Relaxed crystal structures

Rb3CrCl5 (C2/c), relaxed in r2SCAN+U:
{"group": "C2/c", "cell": {"a": 15.947, "b": 8.993, "c": 7.625, "beta": 89.98}, "sites": [["Rb", "4e", 0, 0.5643, 0.25], ["Rb", "8f", 0.2127, 0.2002, 0.266], ["Cr", "4a", 0, 0, 0], ["Cl", "4e", 0, 0.1728, 0.25], ["Cl", "8f", 0.1075, -0.1258, 0.1465], ["Cl", "8f", 0.3371, 0.0276, -0.0025]]}

KCrCl3 (P212121), relaxed in r2SCAN+U:
{"group": "P2_12_12_1", "cell": {"a": 8.882, "b": 3.984, "c": 13.985}, "sites": [["K", "4a", 0.4459, 0.2356, 0.0752], ["Cr", "4a", 0.1619, 0.2616, 0.2998], ["Cl", "4a", 0.2715, 0.2472, 0.4545], ["Cl", "4a", 0.3293, 0.6978, 0.2438], ["Cl", "4a", 0.0232, 0.3289, 0.1514]]}

Na7Cr2Cl11 (C2), relaxed in r2SCAN+U:
{"group": "C2", "cell": {"a": 24.514, "b": 3.968, "c": 9.976, "beta": 100.35}, "sites": [["Na", "2a", 0, 0, 0], ["Na", "4c", 0.0475, 0.5217, 0.3612], ["Na", "4c", 0.0934, 0.0023, 0.7384], ["Na", "4c", 0.2024, 0.3538, 0.0916], ["Cr", "4c", 0.1832, 0.0592, 0.4598], ["Cl", "2b", 0, 0.0108, 0.5], ["Cl", "4c", 0.0368, 0.499, 0.8504], ["Cl", "4c", 0.1144, 0.0449, 0.2589], ["Cl", "4c", 0.1364, 0.4833, 0.5681], ["Cl", "4c", 0.1856, -0.1429, 0.9156], ["Cl", "4c", 0.2368, 0.6407, 0.3591]]}

Ca2CrCl6 (C2), relaxed in r2SCAN+U:
{"group": "C2", "cell": {"a": 20.179, "b": 4.059, "c": 17.518, "beta": 116.35}, "sites": [["Ca", "4c", 0.4205, 0.4898, 0.3026], ["Ca", "4c", 0.3407, 0.99, 0.5056], ["Cr", "4c", 0.3006, 0.0328, 0.0977], ["Cl", "4c", 0.3225, 0.6149, 0.0125], ["Cl", "4c", 0.2791, 0.444, 0.1833], ["Cl", "4c", 0.43, 0.9927, 0.2016], ["Cl", "4c", 0.5719, 0.49, 0.3961], ["Cl", "4c", 0.4077, 0.9886, 0.3993], ["Cl", "4c", 0.2492, 0.49, 0.4135]]}

Sr2CrCl6 (C2), relaxed in r2SCAN+U:
{"group": "C2", "cell": {"a": 16.828, "b": 4.493, "c": 15.265, "beta": 94.45}, "sites": [["Sr", "4c", 0.4269, 0.4905, 0.2806], ["Sr", "4c", 0.364, 0.99, 0.5582], ["Cr", "4c", 0.2997, 0.0535, 0.0884], ["Cl", "4c", 0.3262, 0.6494, -0.0107], ["Cl", "4c", 0.2706, 0.409, 0.197], ["Cl", "4c", 0.433, 0.9916, 0.1562], ["Cl", "4c", 0.604, 0.489, 0.3244], ["Cl", "4c", 0.4588, 0.9908, 0.3985], ["Cl", "4c", 0.3099, 0.4925, 0.4374]]}
